Relaxed crystal structures

K3NbTeS3 (Pnma), relaxed in r2SCAN+rVV10:
{"group": "Pnma", "cell": {"a": 9.616, "b": 10.561, "c": 9.884}, "sites": [["K", "8d", 0.0759, 0.9513, 0.2137], ["K", "4c", 0.107, 0.25, 0.4438], ["Nb", "4c", 0.2123, 0.25, 0.979], ["S", "8d", 0.3317, 0.0728, 0.0352], ["S", "4c", 0.1765, 0.25, 0.7518], ["Te", "4c", 0.9662, 0.25, 0.0992]]}

K3NbTeS3 (Pm), relaxed in r2SCAN+rVV10:
{"group": "Pm", "cell": {"a": 9.557, "b": 10.949, "c": 9.56, "beta": 89.18}, "sites": [["Nb", "1a", 0.217, 0, 0.978], ["Te", "2c", 0.3448, 0.1966, 0.0591], ["Te", "1a", 0.9672, 0, 0.0869], ["Te", "1a", 0.2084, 0, 0.7102], ["Nb", "1a", 0.7457, 0, 0.514], ["S", "2c", 0.8606, 0.1767, 0.4589], ["S", "1a", 0.5322, 0, 0.408], ["S", "1a", 0.7069, 0, 0.7493], ["Nb", "1b", 0.8007, 0.5, 0.0149], ["S", "2c", 0.6839, 0.3293, 0.9487], ["S", "1b", 0.0194, 0.5, 0.9167], ["S", "1b", 0.8207, 0.5, 0.2546], ["Nb", "1b", 0.3127, 0.5, 0.4906], ["S", "2c", 0.1934, 0.3297, 0.5575], ["S", "1b", 0.5333, 0.5, 0.5847], ["S", "1b", 0.3337, 0.5, 0.2535], ["K", "2c", 0.0637, 0.3106, 0.2348], ["K", "2c", 0.5923, 0.2986, 0.3014], ["K", "2c", 0.9505, 0.2155, 0.7867], ["K", "2c", 0.4822, 0.215, 0.6979], ["K", "1a", 0.1914, 0, 0.3728], ["K", "1a", 0.6253, 0, 0.0673], ["K", "1b", 0.8921, 0.5, 0.5804], ["K", "1b", 0.383, 0.5, 0.9182]]}

Cs3NbTeS3 (Pm), relaxed in r2SCAN+rVV10:
{"group": "Pm", "cell": {"a": 10.22, "b": 11.72, "c": 10.185, "beta": 89.22}, "sites": [["Nb", "1a", 0.217, 0, 0.978], ["Te", "2c", 0.3335, 0.1856, 0.0538], ["Te", "1a", 0.9803, 0, 0.0736], ["Te", "1a", 0.2121, 0, 0.7259], ["Nb", "1a", 0.7369, 0, 0.5205], ["S", "2c", 0.844, 0.1632, 0.4603], ["S", "1a", 0.532, 0, 0.4313], ["S", "1a", 0.7149, 0, 0.7435], ["Nb", "1b", 0.7788, 0.5, 0.0225], ["S", "2c", 0.6711, 0.3396, 0.9594], ["S", "1b", -0.014, 0.5, 0.9349], ["S", "1b", 0.7934, 0.5, 0.2472], ["Nb", "1b", 0.2929, 0.5, 0.4887], ["S", "2c", 0.1839, 0.3402, 0.5554], ["S", "1b", 0.5014, 0.5, 0.5718], ["S", "1b", 0.3067, 0.5, 0.2653], ["Cs", "2c", 0.0443, 0.3057, 0.2304], ["Cs", "2c", 0.5668, 0.2933, 0.3059], ["Cs", "2c", 0.9476, 0.2208, 0.788], ["Cs", "2c", 0.48, 0.2187, 0.6994], ["Cs", "1a", 0.1732, 0, 0.3837], ["Cs", "1a", 0.6323, 0, 0.0821], ["Cs", "1b", 0.8685, 0.5, 0.5836], ["Cs", "1b", 0.356, 0.5, 0.9161]]}

Cs3NbTeS3 (P1), no spin, relaxed in r2SCAN+rVV10:
{"group": "P1", "cell": {"a": 10.187, "b": 11.829, "c": 10.129, "alpha": 90.89, "beta": 89.41, "gamma": 91.77}, "sites": [["Nb", "1a", 0.217, 0, 0.978], ["Te", "1a", 0.3235, 0.1949, 0.0487], ["Te", "1a", 0.3437, 0.8272, 0.0589], ["Te", "1a", 0.9799, -0.0114, 0.0738], ["Te", "1a", 0.2114, -0.0093, 0.7244], ["Nb", "1a", 0.7356, 0.015, 0.5217], ["S", "1a", 0.837, 0.1838, 0.4679], ["S", "1a", 0.8493, 0.862, 0.4528], ["S", "1a", 0.5298, 0.0069, 0.4323], ["S", "1a", 0.7152, 0.008, 0.7457], ["Nb", "1a", 0.7802, 0.5016, 0.0254], ["S", "1a", 0.6794, 0.3339, 0.9667], ["S", "1a", 0.6664, 0.6512, 0.9557], ["S", "1a", 0.9879, 0.5083, 0.9377], ["S", "1a", 0.7947, 0.5099, 0.2514], ["Nb", "1a", 0.2932, 0.4963, 0.4925], ["S", "1a", 0.191, 0.3287, 0.5469], ["S", "1a", 0.1779, 0.6438, 0.5738], ["S", "1a", 0.5026, 0.5041, 0.5757], ["S", "1a", 0.3055, 0.5069, 0.2683], ["Cs", "1a", 0.0344, 0.3132, 0.2219], ["Cs", "1a", 0.0551, 0.7033, 0.2455], ["Cs", "1a", 0.5596, 0.3032, 0.3096], ["Cs", "1a", 0.5738, 0.715, 0.3045], ["Cs", "1a", 0.9623, 0.2208, 0.7985], ["Cs", "1a", 0.933, 0.7795, 0.7789], ["Cs", "1a", 0.4814, 0.2219, 0.702], ["Cs", "1a", 0.48, 0.7848, 0.7008], ["Cs", "1a", 0.1703, 0.042, 0.3857], ["Cs", "1a", 0.6343, 0.0318, 0.086], ["Cs", "1a", 0.8666, 0.4811, 0.5903], ["Cs", "1a", 0.3505, 0.5072, 0.9168]]}

Cs4NbSbS3 (R3m), relaxed in r2SCAN+rVV10:
{"group": "R3m", "cell": {"a": 9.911, "c": 12.728}, "sites": [["Nb", "3a", 0, 0, 0], ["Sb", "3a", 0, 0, 0.2057], ["S", "9b", 0.8718, 0.1282, 0.9408], ["Cs", "3a", 0, 0, 0.7178], ["Cs", "9b", 0.1986, 0.8014, 0.1101]]}

Cs11InNb4Te4S12 (P1), relaxed in r2SCAN+rVV10:
{"group": "P1", "cell": {"a": 9.889, "b": 12.06, "c": 10.119, "alpha": 91.12, "beta": 88.92, "gamma": 91.28}, "sites": [["Nb", "1a", 0.217, 0, 0.978], ["Te", "1a", 0.3538, 0.1782, 0.0519], ["Te", "1a", 0.3638, 0.8361, 0.0554], ["Te", "1a", 0.9721, 0.9947, 0.0747], ["Te", "1a", 0.2161, 0.9939, 0.724], ["Nb", "1a", 0.7437, 0.0152, 0.5148], ["S", "1a", 0.8507, 0.181, 0.4701], ["S", "1a", 0.8651, 0.8649, 0.4518], ["S", "1a", 0.5353, 0.0083, 0.4139], ["S", "1a", 0.7119, 0.0073, 0.7368], ["Nb", "1a", 0.7932, 0.5078, 0.0222], ["S", "1a", 0.6819, 0.3497, 0.9584], ["S", "1a", 0.6776, 0.6577, 0.9592], ["S", "1a", 1.0059, 0.5097, 0.9302], ["S", "1a", 0.8108, 0.5112, 0.2486], ["Nb", "1a", 0.305, 0.4971, 0.4883], ["S", "1a", 0.1986, 0.334, 0.5442], ["S", "1a", 0.187, 0.6445, 0.5675], ["S", "1a", 0.5184, 0.5041, 0.5736], ["S", "1a", 0.3204, 0.5056, 0.2636], ["Cs", "1a", 0.0492, 0.3125, 0.2164], ["Cs", "1a", 0.0682, 0.7059, 0.2406], ["Cs", "1a", 0.5822, 0.3029, 0.303], ["Cs", "1a", 0.588, 0.7157, 0.3043], ["Cs", "1a", 0.9569, 0.2194, 0.7994], ["Cs", "1a", 0.9374, 0.7827, 0.7763], ["Cs", "1a", 0.4891, 0.2234, 0.6976], ["Cs", "1a", 0.4882, 0.7832, 0.6971], ["Cs", "1a", 0.1724, 0.044, 0.3853], ["In", "1a", 0.5872, 0.0135, 0.1166], ["Cs", "1a", 0.8788, 0.48, 0.5913], ["Cs", "1a", 0.3686, 0.5046, 0.9144]]}

K3NbTeS3 (P1), relaxed in r2SCAN+rVV10:
{"group": "P1", "cell": {"a": 9.522, "b": 11.048, "c": 9.518, "alpha": 90.63, "beta": 89.34, "gamma": 91.31}, "sites": [["Nb", "1a", 0.217, 0, 0.978], ["Te", "1a", 0.3323, 0.2069, 0.0534], ["Te", "1a", 0.3571, 0.8165, 0.0629], ["Te", "1a", 0.9669, 0.987, 0.0877], ["Te", "1a", 0.2073, 0.9913, 0.7088], ["Nb", "1a", 0.7438, 0.0111, 0.5165], ["S", "1a", 0.8566, 0.1906, 0.4634], ["S", "1a", 0.8615, 0.8406, 0.4572], ["S", "1a", 0.5291, 0.0078, 0.4108], ["S", "1a", 0.7064, 0.0062, 0.7528], ["Nb", "1a", 0.8013, 0.5001, 0.0182], ["S", "1a", 0.69, 0.3222, 0.9611], ["S", "1a", 0.6795, 0.66, 0.9416], ["S", "1a", 0.0204, 0.5014, 0.9197], ["S", "1a", 0.8219, 0.5123, 0.2588], ["Nb", "1a", 0.3132, 0.4973, 0.4939], ["S", "1a", 0.202, 0.3185, 0.5468], ["S", "1a", 0.1865, 0.6544, 0.5774], ["S", "1a", 0.5346, 0.5023, 0.5878], ["S", "1a", 0.3328, 0.5104, 0.2562], ["K", "1a", 0.0545, 0.322, 0.2271], ["K", "1a", 0.0749, 0.7016, 0.2514], ["K", "1a", 0.5862, 0.3098, 0.3065], ["K", "1a", 0.5987, 0.7117, 0.2976], ["K", "1a", 0.9613, 0.2144, 0.7945], ["K", "1a", 0.9399, 0.7841, 0.7828], ["K", "1a", 0.4835, 0.2169, 0.7012], ["K", "1a", 0.482, 0.7873, 0.6993], ["K", "1a", 0.1865, 0.0484, 0.376], ["K", "1a", 0.6268, 0.0337, 0.073], ["K", "1a", 0.8907, 0.4846, 0.586], ["K", "1a", 0.3759, 0.5081, 0.9188]]}

Rb3NbTeS3 (P1), relaxed in r2SCAN+rVV10:
{"group": "P1", "cell": {"a": 9.841, "b": 11.362, "c": 9.787, "alpha": 90.73, "beta": 89.42, "gamma": 91.45}, "sites": [["Nb", "1a", 0.217, 0, 0.978], ["Te", "1a", 0.3287, 0.2017, 0.051], ["Te", "1a", 0.3497, 0.8203, 0.0617], ["Te", "1a", 0.9731, 0.9892, 0.0808], ["Te", "1a", 0.209, 0.9907, 0.7159], ["Nb", "1a", 0.7396, 0.0118, 0.5183], ["S", "1a", 0.8463, 0.1868, 0.4643], ["S", "1a", 0.8557, 0.8493, 0.4538], ["S", "1a", 0.5287, 0.0061, 0.4209], ["S", "1a", 0.7112, 0.0058, 0.7494], ["Nb", "1a", 0.7903, 0.5004, 0.0213], ["S", "1a", 0.6848, 0.3268, 0.9618], ["S", "1a", 0.6725, 0.6563, 0.9479], ["S", "1a", 0.0042, 0.5049, 0.9287], ["S", "1a", 0.8076, 0.5098, 0.2553], ["Nb", "1a", 0.3023, 0.4962, 0.4926], ["S", "1a", 0.1959, 0.3221, 0.5472], ["S", "1a", 0.1813, 0.6494, 0.5751], ["S", "1a", 0.5182, 0.5029, 0.5811], ["S", "1a", 0.3179, 0.5077, 0.2609], ["Rb", "1a", 0.0441, 0.3162, 0.2239], ["Rb", "1a", 0.0636, 0.7008, 0.2459], ["Rb", "1a", 0.5721, 0.3057, 0.3073], ["Rb", "1a", 0.5848, 0.7116, 0.3018], ["Rb", "1a", 0.9619, 0.2172, 0.7949], ["Rb", "1a", 0.9373, 0.7813, 0.7813], ["Rb", "1a", 0.4825, 0.218, 0.7008], ["Rb", "1a", 0.4803, 0.786, 0.6993], ["Rb", "1a", 0.1787, 0.0433, 0.3801], ["Rb", "1a", 0.6302, 0.0313, 0.0782], ["Rb", "1a", 0.8776, 0.4827, 0.5885], ["Rb", "1a", 0.3617, 0.5078, 0.9163]]}

Rb3NbTeS3 (Pmc21), relaxed in r2SCAN+rVV10:
{"group": "Pmc2_1", "cell": {"a": 22.613, "b": 9.908, "c": 9.787}, "sites": [["Nb", "2a", 0, 0.7205, 0.217], ["Te", "4c", 0.0981, 0.7955, 0.3363], ["Te", "2a", 0, 0.8137, 0.9697], ["Te", "2a", 0, 0.4626, 0.1956], ["Rb", "2a", 0, 0.1269, 0.1262], ["Nb", "4c", 0.2644, 0.7645, 0.7891], ["S", "4c", 0.1834, 0.6947, 0.672], ["S", "4c", 0.3488, 0.7031, 0.6787], ["S", "4c", 0.2633, 0.6749, 1.0052], ["S", "4c", 0.2627, -0.0051, 0.8062], ["Rb", "4c", 0.2666, 0.3279, 0.8668], ["Nb", "2b", 0.5, 0.7347, 0.2288], ["S", "4c", 0.4168, 0.7986, 0.3425], ["S", "2b", 0.5, 0.8256, 0.0133], ["S", "2b", 0.5, 0.5053, 0.2108], ["Rb", "2b", 0.5, 0.1763, 0.1519], ["Rb", "4c", 0.1663, 0.9649, 0.058], ["Rb", "4c", 0.1217, 0.551, 0.9599], ["Rb", "4c", 0.3619, 0.9603, 0.0595], ["Rb", "4c", 0.402, 0.5398, 0.9593]]}

Rb3NbTeS3 (F-43m), relaxed in r2SCAN+rVV10:
{"group": "F-43m", "cell": {"a": 16.399}, "sites": [["Nb", "4a", 0, 0, 0], ["Nb", "4b", 0.5, 0.5, 0.5], ["Nb", "4c", 0.25, 0.25, 0.25], ["Nb", "4d", 0.75, 0.75, 0.75], ["Te", "16e", 0.0923, 0.0923, 0.0923], ["S", "16e", 0.5805, 0.5805, 0.5805], ["S", "16e", 0.3309, 0.3309, 0.3309], ["S", "16e", 0.8308, 0.8308, 0.8308], ["Rb", "24f", 0.2613, 0, 0], ["Rb", "24g", -0.0008, 0.25, 0.25]]}

Rb3NbTeS3 (Pnma), relaxed in r2SCAN+rVV10:
{"group": "Pnma", "cell": {"a": 9.931, "b": 10.996, "c": 10.071}, "sites": [["Rb", "8d", 0.0636, 0.9534, 0.2176], ["Rb", "4c", 0.1165, 0.25, 0.4403], ["Nb", "4c", 0.2186, 0.25, 0.9818], ["S", "8d", 0.3311, 0.0791, 0.0415], ["S", "4c", 0.1914, 0.25, 0.7578], ["Te", "4c", 0.9756, 0.25, 0.0903]]}
